Relaxed structures from a DFT study of these cases:
- an O vacancy near the interface of amorphous HfO2 on amorphous InGaZn4O7
- an O vacancy with added N near the interface of amorphous HfO2 on amorphous InGaZn4O7

They can include metastable forms and reference structures, such as a clean host or a free molecule. Learned potentials proposed many of the starting structures, and made any amorphous part.

A periodic cell (Ga11Hf40In11NO156Zn44, charge +3, net moment 2 μB), relaxed in r2SCAN:
263
Lattice="11 0 0 0 11 0 0 0 26.5684" pbc="T T T"
O 4.413 8.605 0.119
O 10.963 7.101 0.547
O 2.976 6.452 0.643
In 1.49 2.503 0.849
O 6.802 8.967 0.9
O 9.738 9.481 0.866
Zn 0.173 10.774 1.048
Zn 7.341 7.101 1.105
O 6.193 5.533 1.298
Zn 5.904 1.802 1.443
Zn 2.876 8.355 1.403
O 1.888 9.957 1.449
O 1.311 4.464 1.489
O 5.19 10.981 1.51
In 8.015 10.515 1.567
Zn 4.428 5.952 1.938
O 10.863 1.56 2.005
Zn 3.344 0.048 2.14
Zn 10.186 7.905 2.175
O 7.793 1.441 2.293
O 2.637 1.84 2.48
Zn 5.567 9.162 2.479
O 5.373 3.261 2.572
Ga 9.302 2.35 2.748
O 8.896 4.112 2.66
Zn 6.925 4.351 2.686
O 8.436 7.232 2.775
O 4.297 7.788 2.803
Zn 1.484 5.158 3.242
O 3.457 5.428 3.63
O 7.082 9.952 3.574
Zn 0.985 1.821 3.696
O 0.112 6.471 3.665
In 3.733 3.196 3.754
O 10.274 9.137 3.913
O 4.029 10.52 3.982
In 9.051 5.674 4.108
Zn 5.811 0.218 4.376
Zn 8.203 8.61 4.369
O 9.956 1.853 4.487
O 1.723 3.493 4.461
Ga 3.723 7.104 4.48
O 7.086 4.864 4.62
O 2.223 8.296 4.568
Zn 10.137 10.915 4.667
Ga 0.427 7.918 4.768
O 5.049 2.03 5.03
O 1.294 0.269 5.052
Ga 2.754 9.999 5.129
Zn 6.367 3.346 5.461
O 8.263 7.178 5.664
O 5.045 7.359 5.721
Zn 0.995 4.619 5.93
O 10.013 4.907 5.865
Zn 9.541 3.013 6.075
Zn 6.528 6.121 6.086
O 8.969 10.47 6.147
O 2.261 5.97 6.441
O 6.033 10.82 6.395
Ga 1.23 1.315 6.596
O 0.088 7.91 6.573
Zn 5.37 8.971 6.734
Zn 4.713 1.284 6.777
O 7.754 2.413 6.76
Ga 7.697 0.503 6.94
O 0.414 2.897 6.94
O 5.37 4.471 6.905
O 3.308 9.496 6.85
In 9.455 6.534 7.295
Zn 10.197 9.53 7.32
O 2.893 1.148 7.383
Zn 3.716 5.237 7.447
Zn 1.924 7.523 7.606
O 0.37 0.108 7.736
O 7.629 5.517 8.025
In 6.625 3.626 8.419
O 6.363 8.307 8.366
Ga 2.614 10.416 8.374
O 5.254 1.996 8.554
Zn 0.68 3.846 8.685
O 10.736 5.552 8.687
O 9.428 8.356 8.734
O 7.724 0.252 8.761
O 3.579 6.808 8.868
O 1.604 8.932 8.949
O 2.628 4.056 8.98
Zn 3.365 2.281 9.191
Ga 0.28 0.9 9.412
Zn 4.614 8.338 9.405
O 4.221 10.23 9.52
Zn 5.802 0.495 9.623
In 6.686 6.459 9.636
O 2.087 0.758 9.809
O 10.688 2.56 9.784
In 7.732 9.316 9.767
O 5.388 4.839 10.158
In 10.951 8.874 10.255
Zn 8.331 1.333 10.397
O 7.39 3.067 10.418
In 3.345 5.457 10.448
Ga 10.258 5.863 10.389
O 10.165 10.838 10.355
O 8.431 6.114 10.857
O 5.987 8.064 10.899
O 0.5 7.039 11.137
O 6.965 10.944 11.121
O 4.16 1.89 11.187
Zn 5.625 3.259 11.416
In 3.318 10.875 11.359
O 8.97 8.857 11.46
Zn 8.438 4.25 11.585
Zn 10.856 2.605 11.742
O 10.449 4.524 11.693
O 1.625 9.733 11.873
O 2.349 4.578 12.14
Zn 2.11 7.914 12.131
Zn 2.759 2.708 12.236
O 3.763 6.886 12.15
Zn 9.434 10.619 12.191
O 9.171 1.606 12.26
Zn 8.327 7.398 12.496
Ga 5.167 8.047 12.631
O 1.155 1.665 12.826
O 4.649 9.955 12.78
Zn 0.377 5.781 12.911
Zn 6.505 10.735 12.969
O 5.106 3.971 13.243
O 6.605 7.1 13.405
O 8.172 4.154 13.511
Zn 3.562 5.285 13.52
Zn 1.064 10.644 13.579
O 6.651 1.598 13.725
Ga 8.37 2.344 13.781
Zn 6.495 5.152 13.791
O 9.645 6.687 13.769
O 1.419 7.22 13.791
O 10.194 9.98 13.849
O 3.315 2.086 14.13
O 10.873 3.521 14.419
Zn 10.724 8.178 14.428
O 7.217 9.605 14.435
O 4.554 8.124 14.686
Hf 5.125 2.305 14.827
N 0.004 4.719 14.775
Zn 4.187 10.134 14.838
Hf 1.498 2.272 14.92
O 2.274 9.686 14.867
O 9.268 1.524 15.153
O 3.079 5.63 15.359
Hf 8.792 10.498 15.374
O 0.841 0.632 15.507
Hf 9.034 5.74 15.536
Hf 2.591 7.627 15.456
O 6.999 5.794 15.582
Hf 6.472 7.814 15.599
O 4.877 0.603 15.928
O 8.579 7.759 16.046
O 5.096 3.745 16.13
O 0.688 7.91 16.201
O 8.316 3.929 16.288
O 7.573 0.537 16.614
O 1.953 3.213 16.607
O 10.133 9.818 16.611
Hf 1.307 10.176 16.898
O 5.282 6.586 17.055
O 5.949 9.088 17.055
Hf 8.796 2.194 17.211
Hf 3.369 4.636 17.178
O 2.944 8.805 17.156
O 9.97 5.942 17.297
Hf 6.583 4.707 17.464
Hf 10.194 7.935 17.626
Hf 5.904 0.058 17.738
O 1.971 0.684 17.949
O 10.304 3.467 18.112
O 10.166 0.982 18.204
O 2.888 6.264 18.242
O 7.261 2.856 18.326
Hf 4.416 7.906 18.29
Hf 0.918 2.264 18.516
O 4.872 4.304 18.543
O 7.68 5.823 18.714
O 0.371 9.42 18.658
O 8.752 8.655 18.881
O 4.723 9.874 18.975
O 7.463 0.216 19.079
O 2.32 3.816 19.078
O 5.089 1.483 19.188
Hf 9.539 5.059 19.246
O 0.328 6.949 19.363
Hf 9.376 10.597 19.558
O 5.666 7.419 19.847
Hf 4.185 3.215 20.117
Hf 1.834 5.669 20.092
Hf 7.675 7.72 20.326
Hf 7.213 1.96 20.363
O 8.649 3.625 20.386
Hf 1.103 8.773 20.419
O 0.655 1.977 20.479
O 2.836 7.573 20.52
O 2.404 10.333 20.539
Hf 4.358 10.969 20.569
O 10.982 4.671 20.707
O 9.022 1.131 20.804
O 8.996 6.4 20.919
O 5.899 3.415 21.09
O 10.889 10.342 21.05
O 3.333 1.67 21.187
O 3.52 4.939 21.165
O 8.382 9.506 21.262
O 6.152 0.532 21.454
Hf 10.043 2.735 21.579
Hf 4.71 7.402 21.693
Hf 1.592 0.701 21.865
O 4.704 9.457 21.906
O 10.964 7.992 22.076
O 6.717 8.004 22.177
O 1.418 5.965 22.284
Hf 10.205 5.918 22.506
O 7.85 2.523 22.623
O 5.741 5.876 22.606
Hf 9.887 9.854 22.847
Hf 6.573 10.056 22.762
O 10.84 1.166 22.922
O 1.712 3.245 22.938
Hf 6.546 4.071 22.968
O 1.678 9.711 22.988
Hf 2.939 4.665 23.145
O 10.295 3.96 23.189
O 8.27 5.492 23.421
O 3.563 7.285 23.353
Hf 1.532 7.705 23.498
O 8.291 10.89 23.539
O 4.62 3.478 23.613
O 2.363 0.993 23.79
O 8.846 8.26 23.779
Hf 7.118 7.076 24.108
O 5.738 0.573 24.222
Hf 0.55 2.457 24.5
O 10.941 6.703 24.47
O 6.052 8.879 24.508
Hf 7.767 1.501 24.656
O 10.809 9.65 24.718
O 2.437 5.689 24.839
Hf 4.076 1.888 24.86
O 7.202 3.572 24.946
Zn 9.153 4.136 24.906
Hf 1.865 10.425 25.019
O 9.558 2.088 25.086
O 5.605 6.09 25.23
O 2.158 8.404 25.303
Hf 3.926 7.149 25.464
O 2.415 2.921 25.582
O 10.996 4.093 25.737
Hf 9.854 8.097 25.655
O 3.679 0.032 25.768
O 8.195 6.992 25.908
O 0.829 0.878 26.044
Hf 5.574 10.18 26.07
O 7.318 0.37 26.293
Zn 5.936 4.39 26.258
O 5.149 2.59 26.365
Hf 1.105 5.623 26.421

A periodic cell (Ga11Hf40In11NO156Zn44, charge +4, net moment 1 μB), relaxed in r2SCAN:
263
Lattice="11 0 0 0 11 0 0 0 26.5684" pbc="T T T"
O 4.419 8.607 0.095
O 2.971 6.46 0.649
O 10.956 7.105 0.559
In 1.44 2.53 0.851
O 6.771 8.971 0.928
O 9.721 9.476 0.887
Zn 0.121 10.8 1.035
Zn 7.338 7.119 1.129
O 1.907 10.004 1.199
O 6.179 5.559 1.316
Zn 2.875 8.378 1.391
O 5.188 0.003 1.484
Zn 5.931 1.797 1.451
O 1.294 4.487 1.491
In 8.003 10.497 1.606
O 10.829 1.565 2.006
Zn 4.411 5.974 1.959
Zn 3.325 0.073 2.07
Zn 10.169 7.898 2.191
O 7.77 1.439 2.304
O 2.605 1.842 2.463
O 5.331 3.275 2.506
Zn 5.532 9.17 2.507
O 8.865 4.118 2.662
Zn 6.894 4.357 2.702
Ga 9.275 2.359 2.764
O 8.415 7.247 2.792
O 4.243 7.806 2.809
Zn 1.463 5.173 3.246
O 3.447 5.427 3.628
O 7.05 9.954 3.586
Zn 0.963 1.833 3.697
In 3.709 3.199 3.737
O 0.091 6.487 3.661
O 10.261 9.154 3.911
O 3.994 10.539 3.925
In 9.028 5.682 4.116
Zn 5.776 0.229 4.374
O 1.705 3.505 4.447
Zn 8.191 8.638 4.412
O 9.938 1.861 4.494
Ga 3.674 7.096 4.51
O 2.194 8.321 4.545
O 7.056 4.867 4.615
Zn 10.129 10.925 4.683
Ga 0.404 7.931 4.771
O 1.28 0.284 5.042
O 5.033 2.052 5.006
Ga 2.743 10.017 5.108
Zn 6.361 3.353 5.49
O 8.243 7.177 5.671
O 5.035 7.376 5.703
Zn 0.995 4.641 5.926
O 10.006 4.92 5.862
Zn 9.536 3.028 6.087
Zn 6.506 6.13 6.09
O 8.926 10.437 6.124
O 2.285 6.006 6.384
O 6.009 10.839 6.382
Ga 1.214 1.328 6.592
O 0.074 7.914 6.573
Zn 5.361 8.98 6.729
Zn 4.698 1.31 6.766
O 7.746 2.416 6.754
O 3.305 9.509 6.824
Ga 7.682 0.503 6.93
O 0.418 2.924 6.93
O 5.361 4.483 6.909
In 9.444 6.539 7.302
Zn 10.18 9.539 7.32
O 2.879 1.152 7.369
Zn 3.701 5.248 7.45
Zn 1.92 7.542 7.588
O 0.307 0.146 7.712
O 7.624 5.515 8.027
In 6.612 3.636 8.432
O 6.356 8.31 8.356
Ga 2.628 10.425 8.362
O 5.241 2.005 8.546
O 7.715 0.256 8.749
Zn 0.672 3.851 8.687
O 10.738 5.561 8.682
O 9.417 8.361 8.732
O 3.552 6.819 8.862
O 1.584 8.962 8.916
O 2.625 4.071 8.964
Zn 3.353 2.291 9.19
Ga 0.27 0.904 9.401
Zn 4.612 8.336 9.396
O 4.22 10.232 9.509
Zn 5.799 0.502 9.61
In 6.69 6.463 9.639
O 2.081 0.76 9.791
O 10.689 2.565 9.785
In 7.725 9.323 9.764
O 5.381 4.846 10.154
In 10.948 8.88 10.246
O 10.159 10.843 10.35
Zn 8.328 1.335 10.394
O 7.384 3.07 10.424
In 3.338 5.465 10.445
Ga 10.261 5.866 10.387
O 8.433 6.114 10.857
O 5.985 8.069 10.891
O 0.504 7.046 11.127
O 6.959 10.95 11.113
O 4.149 1.898 11.181
In 3.317 10.881 11.348
Zn 5.619 3.263 11.416
O 8.967 8.863 11.458
Zn 8.443 4.25 11.587
Zn 10.859 2.604 11.742
O 10.452 4.526 11.691
O 1.627 9.739 11.864
O 2.348 4.583 12.142
O 3.763 6.889 12.148
Zn 2.11 7.92 12.121
Zn 2.758 2.712 12.243
Zn 9.439 10.621 12.188
O 9.173 1.607 12.258
Zn 8.331 7.399 12.491
Ga 5.168 8.051 12.622
O 1.156 1.667 12.836
O 4.649 9.957 12.774
Zn 0.388 5.777 12.904
Zn 6.506 10.736 12.962
O 5.109 3.973 13.246
O 6.605 7.104 13.4
O 8.181 4.158 13.518
Zn 3.566 5.289 13.52
Zn 1.069 10.655 13.572
O 6.655 1.597 13.728
Ga 8.372 2.345 13.777
Zn 6.5 5.155 13.784
O 9.648 6.689 13.763
O 1.421 7.223 13.782
O 10.201 9.987 13.85
O 3.32 2.092 14.136
O 10.882 3.526 14.429
Zn 10.726 8.181 14.413
O 7.22 9.606 14.435
O 4.556 8.127 14.688
Hf 5.132 2.309 14.83
N 0.018 4.726 14.775
Zn 4.189 10.14 14.825
Hf 1.505 2.276 14.93
O 2.274 9.696 14.866
O 9.27 1.531 15.155
O 3.087 5.635 15.366
Hf 2.592 7.632 15.44
Hf 8.796 10.504 15.368
O 0.841 0.642 15.524
Hf 9.04 5.737 15.526
O 7.006 5.796 15.576
Hf 6.481 7.816 15.584
O 4.88 0.602 15.929
O 8.586 7.757 16.046
O 5.112 3.748 16.137
O 0.688 7.919 16.193
O 8.32 3.937 16.304
O 7.576 0.54 16.615
O 1.968 3.209 16.623
O 10.125 9.825 16.618
Hf 1.306 10.17 16.891
O 5.3 6.572 17.061
O 5.951 9.08 17.052
Hf 8.806 2.193 17.207
Hf 3.385 4.635 17.179
O 2.944 8.791 17.154
O 9.968 5.937 17.296
Hf 6.593 4.717 17.466
Hf 10.19 7.931 17.611
Hf 5.905 0.049 17.727
O 1.972 0.666 17.967
O 10.317 3.463 18.119
O 10.165 0.983 18.225
O 7.269 2.85 18.327
O 2.904 6.253 18.265
Hf 4.429 7.906 18.274
Hf 0.928 2.251 18.525
O 4.886 4.292 18.551
O 7.694 5.832 18.746
O 0.371 9.409 18.652
O 8.766 8.637 18.901
O 4.725 9.868 18.976
O 7.468 0.201 19.076
O 2.333 3.799 19.097
O 5.098 1.476 19.197
Hf 9.563 5.051 19.248
O 0.325 6.925 19.366
Hf 9.376 10.587 19.562
O 5.664 7.404 19.843
Hf 4.187 3.201 20.115
Hf 1.847 5.659 20.093
Hf 7.22 1.948 20.332
Hf 7.683 7.669 20.31
O 8.655 3.61 20.392
Hf 1.103 8.758 20.402
O 0.665 1.959 20.495
O 2.825 7.562 20.551
O 2.416 10.306 20.574
Hf 4.371 10.955 20.576
O 10.996 4.656 20.712
O 9.014 1.115 20.82
O 8.994 6.365 20.969
O 5.91 3.392 21.096
O 10.896 10.327 21.058
O 3.345 1.651 21.205
O 3.548 4.948 21.165
O 8.377 9.492 21.279
O 6.171 0.52 21.453
Hf 10.046 2.717 21.578
Hf 4.719 7.381 21.683
Hf 1.6 0.68 21.88
O 4.733 9.433 21.905
O 10.989 7.976 22.072
O 6.734 7.965 22.165
O 1.425 5.945 22.299
Hf 10.242 5.906 22.52
O 5.77 5.856 22.613
O 7.882 2.522 22.673
Hf 6.632 10.015 22.708
O 10.855 1.169 22.942
Hf 9.928 9.814 22.859
O 1.775 3.237 22.974
Hf 6.541 4.041 22.955
O 1.644 9.72 23.044
Hf 2.975 4.683 23.145
O 10.344 3.946 23.184
O 3.582 7.258 23.358
O 8.282 5.408 23.521
Hf 1.557 7.705 23.493
O 4.64 3.467 23.614
O 8.324 10.848 23.558
O 2.374 0.97 23.821
O 8.89 8.19 23.751
Hf 7.131 7.066 24.107
O 5.764 0.597 24.226
Hf 0.587 2.458 24.496
O 10.974 6.693 24.486
O 6.113 8.886 24.492
Hf 7.767 1.443 24.652
Hf 4.059 1.854 24.799
O 10.79 9.655 24.764
Zn 9.16 4.098 24.872
O 2.466 5.658 24.857
O 7.155 3.509 24.998
O 9.544 2.146 25.095
Hf 1.865 10.407 25.11
O 5.618 6.087 25.23
O 2.157 8.373 25.308
Hf 3.927 7.131 25.474
O 2.477 2.884 25.626
O 0.036 4.077 25.736
Hf 9.86 8.085 25.669
O 3.715 0.04 25.761
O 8.176 7.023 25.923
O 0.794 0.909 26.03
Hf 5.6 10.167 26.059
O 7.348 0.341 26.303
O 5.247 2.617 26.342
Zn 5.957 4.445 26.283
Hf 1.111 5.641 26.42

A periodic cell (Ga11Hf40In11NO156Zn44, charge +2, net moment 1 μB), relaxed in r2SCAN:
263
Lattice="11 0 0 0 11 0 0 0 26.5684" pbc="T T T"
O 4.421 8.605 0.083
O 2.978 6.457 0.626
O 10.969 7.114 0.557
In 1.509 2.526 0.839
O 6.796 8.976 0.901
O 9.735 9.493 0.892
Zn 0.159 10.799 1.046
Zn 7.344 7.113 1.115
O 6.191 5.545 1.31
Zn 5.9 1.809 1.447
Zn 2.879 8.369 1.369
O 1.891 9.975 1.386
O 1.32 4.483 1.473
O 5.194 10.986 1.51
In 8.006 10.523 1.577
Zn 4.42 5.966 1.935
O 10.869 1.584 2.007
Zn 3.342 0.057 2.121
Zn 10.176 7.914 2.187
O 7.796 1.452 2.3
O 2.64 1.851 2.472
Zn 5.564 9.169 2.482
O 5.378 3.264 2.588
O 8.894 4.122 2.678
Zn 6.923 4.362 2.701
Ga 9.304 2.36 2.759
O 8.427 7.248 2.79
O 4.278 7.805 2.791
Zn 1.473 5.165 3.235
O 3.452 5.442 3.624
O 7.069 9.957 3.578
Zn 0.988 1.829 3.696
O 0.106 6.478 3.667
In 3.73 3.208 3.759
O 10.278 9.146 3.922
O 4.01 10.532 3.971
In 9.037 5.691 4.125
Zn 5.794 0.219 4.382
Zn 8.205 8.647 4.419
O 9.957 1.855 4.499
O 1.717 3.509 4.453
Ga 3.717 7.117 4.477
O 7.076 4.867 4.635
O 2.217 8.307 4.578
Zn 10.136 10.919 4.692
Ga 0.422 7.92 4.777
O 5.033 2.036 5.038
O 1.29 0.279 5.054
Ga 2.751 10.011 5.138
Zn 6.361 3.345 5.477
O 8.252 7.183 5.681
O 5.045 7.368 5.711
Zn 0.99 4.628 5.941
O 10.003 4.914 5.872
Zn 9.536 3.02 6.089
Zn 6.517 6.121 6.106
O 8.912 10.417 6.114
O 2.257 5.982 6.443
O 6.014 10.818 6.391
Ga 1.205 1.318 6.607
O 0.07 7.904 6.575
Zn 4.698 1.282 6.782
O 7.748 2.407 6.755
Zn 5.364 8.965 6.758
Ga 7.683 0.491 6.941
O 0.421 2.921 6.944
O 5.353 4.473 6.912
O 3.321 9.504 6.853
In 9.441 6.532 7.319
Zn 10.168 9.523 7.329
O 2.872 1.136 7.382
Zn 3.704 5.25 7.464
Zn 1.911 7.535 7.609
O 0.236 0.165 7.695
O 7.605 5.524 8.036
In 6.604 3.632 8.438
O 6.345 8.31 8.391
Ga 2.642 10.415 8.393
O 5.237 1.995 8.547
Zn 0.65 3.831 8.721
O 10.703 5.532 8.706
O 9.409 8.349 8.743
O 7.709 0.251 8.755
O 3.557 6.839 8.874
O 1.545 8.977 8.894
O 2.608 4.067 8.999
Zn 3.349 2.29 9.199
Ga 0.226 0.879 9.398
Zn 4.614 8.352 9.457
O 4.178 10.235 9.578
Zn 5.751 0.517 9.672
In 6.696 6.465 9.675
O 2.042 0.758 9.776
O 10.651 2.537 9.803
In 7.728 9.33 9.784
O 5.378 4.844 10.143
In 10.949 8.864 10.28
Zn 8.333 1.316 10.406
O 7.389 3.059 10.424
Ga 10.266 5.851 10.425
O 10.119 10.814 10.352
In 3.339 5.485 10.452
O 8.43 6.078 10.891
O 5.991 8.073 10.932
O 0.522 7.019 11.115
O 6.946 10.947 11.107
O 4.175 1.899 11.158
Zn 5.643 3.278 11.435
In 3.178 10.92 11.409
O 8.961 8.821 11.477
Zn 8.472 4.199 11.604
O 10.476 4.478 11.679
Zn 10.874 2.519 11.778
O 1.534 9.69 11.881
O 3.761 6.905 12.141
Zn 2.078 7.893 12.145
Zn 2.801 2.744 12.221
O 2.355 4.607 12.158
Zn 9.429 10.568 12.23
O 9.166 1.539 12.278
Zn 8.323 7.363 12.526
O 1.306 1.536 12.697
Ga 5.15 8.083 12.668
O 4.582 10.007 12.766
Zn 6.441 10.805 12.944
Zn 0.528 5.558 12.957
O 5.153 4.037 13.231
O 6.584 7.082 13.424
O 8.184 4.107 13.527
Zn 3.612 5.313 13.532
O 6.632 1.651 13.706
Zn 1.022 10.717 13.653
Ga 8.424 2.274 13.845
O 9.595 6.619 13.834
O 1.413 7.119 13.781
Zn 6.545 5.162 13.878
O 10.189 9.909 13.888
O 3.293 2.333 14.14
O 10.617 3.1 14.062
O 7.128 9.604 14.319
Zn 10.74 8.087 14.371
N 0.131 4.247 14.615
O 4.539 8.143 14.648
Hf 5.119 2.361 14.82
Zn 4.189 10.146 14.837
Hf 1.448 2.494 14.897
O 2.254 9.701 14.858
O 9.211 1.367 15.226
Hf 9.238 5.265 15.327
O 3.117 5.655 15.379
Hf 2.587 7.642 15.435
Hf 8.744 10.28 15.419
O 0.938 0.778 15.535
O 7.266 5.865 15.608
Hf 6.545 7.825 15.557
O 4.841 0.657 15.924
O 5.169 3.82 16.1
O 8.479 8.274 16.122
O 8.224 3.705 16.184
O 0.683 7.894 16.156
O 7.535 0.396 16.63
O 2.037 3.21 16.687
O 10.272 9.92 16.66
Hf 1.33 10.216 16.864
O 5.382 6.575 17.01
O 5.84 9.111 16.985
O 9.826 5.979 17.056
O 2.966 8.79 17.127
Hf 8.758 2.035 17.231
Hf 3.421 4.667 17.186
Hf 6.664 4.731 17.429
Hf 10.157 7.961 17.527
Hf 5.857 0.071 17.723
O 1.964 0.667 18.022
O 10.308 3.49 18.022
Hf 4.488 7.929 18.21
O 10.182 0.995 18.29
O 7.285 2.879 18.338
O 2.958 6.29 18.279
Hf 0.942 2.285 18.481
O 4.936 4.321 18.527
O 0.481 9.272 18.644
O 7.748 5.848 18.724
O 8.8 8.666 18.924
O 4.751 9.873 19.004
O 7.479 0.295 19.067
O 2.343 3.844 19.108
O 5.078 1.501 19.177
Hf 9.628 5.094 19.176
O 0.195 6.691 19.185
Hf 9.347 10.612 19.604
O 5.66 7.408 19.83
Hf 4.206 3.249 20.099
Hf 1.811 5.673 20.091
Hf 7.694 7.684 20.306
Hf 7.246 2.02 20.368
O 8.699 3.646 20.379
Hf 1.149 8.868 20.447
O 0.679 2.005 20.469
Hf 4.396 0.005 20.587
O 2.752 7.561 20.613
O 2.433 10.383 20.608
O 10.993 4.65 20.732
O 9.021 1.151 20.853
O 8.998 6.388 20.945
O 10.888 10.379 21.046
O 5.911 3.45 21.096
O 3.379 1.712 21.203
O 3.517 4.939 21.195
O 8.369 9.525 21.285
O 6.184 0.551 21.452
Hf 10.076 2.767 21.563
Hf 4.717 7.393 21.681
Hf 1.615 0.793 21.887
O 4.745 9.456 21.889
O 10.987 7.976 22.036
O 6.738 7.984 22.158
O 1.405 5.918 22.315
Hf 10.2 5.918 22.512
O 7.832 2.547 22.646
O 5.745 5.89 22.617
Hf 6.637 10.037 22.712
O 10.845 1.159 22.948
O 1.674 3.148 22.88
Hf 9.94 9.874 22.871
Hf 6.53 4.081 22.99
O 1.589 9.72 23.006
Hf 2.886 4.592 23.136
O 10.294 3.96 23.207
O 3.59 7.34 23.36
O 8.273 5.49 23.456
Hf 1.557 7.691 23.467
O 8.318 10.894 23.549
O 4.604 3.476 23.615
O 2.415 0.959 23.802
O 8.883 8.257 23.769
Hf 7.134 7.092 24.109
O 5.741 0.606 24.236
Hf 0.51 2.462 24.518
O 10.964 6.725 24.477
O 6.11 8.912 24.489
Hf 7.76 1.504 24.646
O 2.447 5.685 24.812
O 10.78 9.708 24.779
Hf 4.087 1.878 24.866
Zn 9.13 4.15 24.914
O 7.181 3.569 24.971
Hf 1.86 10.422 25.037
O 9.543 2.102 25.117
O 5.625 6.104 25.234
O 2.143 8.397 25.291
Hf 3.931 7.139 25.445
O 2.394 2.949 25.536
O 10.979 4.118 25.74
Hf 9.868 8.111 25.662
O 3.684 0.035 25.791
O 8.201 7.022 25.917
O 0.836 0.905 26.05
Hf 5.586 10.187 26.056
O 7.316 0.384 26.301
Zn 5.927 4.398 26.275
O 5.106 2.615 26.397
Hf 1.105 5.645 26.4
